Relaxed surfaces of AlN (F-43m)

Miller indices refer to the conventional cell with roughly a = 4.4 Å. A slab's termination, or an adsorbate's site, needn't be the most stable one. Unless it was free, the lattice is the bulk crystal's, which may come from another functional.

A (221) slab (30 Al and 30 N atoms), relaxed in r2SCAN with the first 22 atoms held:
60
Lattice="6.1801 0 0 0 9.2702 0 0 0 24.845" pbc="T T F"
Al 1.545 3.605 10.602
Al 4.635 3.605 10.602
N 1.545 7.21 10.966
N 4.635 7.21 10.966
Al 0 6.18 11.33
Al 3.09 6.18 11.33
N 0 0.515 11.694
N 3.09 0.515 11.694
Al 1.545 8.755 12.058
Al 4.635 8.755 12.058
N 1.545 3.09 12.422
N 4.635 3.09 12.422
Al 0 2.06 12.787
Al 3.09 2.06 12.787
N 0 5.665 13.151
N 3.09 5.665 13.151
Al 1.545 4.635 13.515
Al 4.635 4.635 13.515
N 1.545 8.24 13.879
N 4.635 8.24 13.879
Al 0 7.21 14.243
Al 3.09 7.21 14.243
N 3.09 3.607 7.344
N 0 3.508 7.381
Al 0 7.286 7.455
Al 1.573 2.812 7.824
Al 4.607 2.812 7.825
N 1.434 6.263 8.007
N 4.746 6.263 8.007
Al 3.09 5.263 8.191
Al 0 5.025 8.415
N 0 8.649 8.703
N 3.09 8.779 8.846
Al 1.654 7.783 9.203
Al 4.526 7.783 9.203
N 1.541 2.029 9.506
N 4.639 2.029 9.507
Al 0 0.985 9.8
Al 3.09 1.008 9.852
N 3.09 4.677 10.155
N 0 4.624 10.252
N 0 1.571 14.673
N 3.09 1.573 14.679
Al 4.634 0.547 15.033
Al 1.546 0.551 15.029
N 1.545 4.064 15.194
N 4.635 4.075 15.238
Al 3.093 3.197 15.69
Al 6.177 3.197 15.689
N 3.104 6.589 16.162
N 6.167 6.588 16.164
Al 1.546 5.477 16.423
Al 4.636 5.316 16.633
N 1.545 9.191 16.802
N 4.636 9.186 16.794
Al 3.096 8.29 16.877
Al 6.174 8.29 16.878
N 0.052 4.155 17.446
N 3.035 4.159 17.446
Al 1.544 3.605 18.188
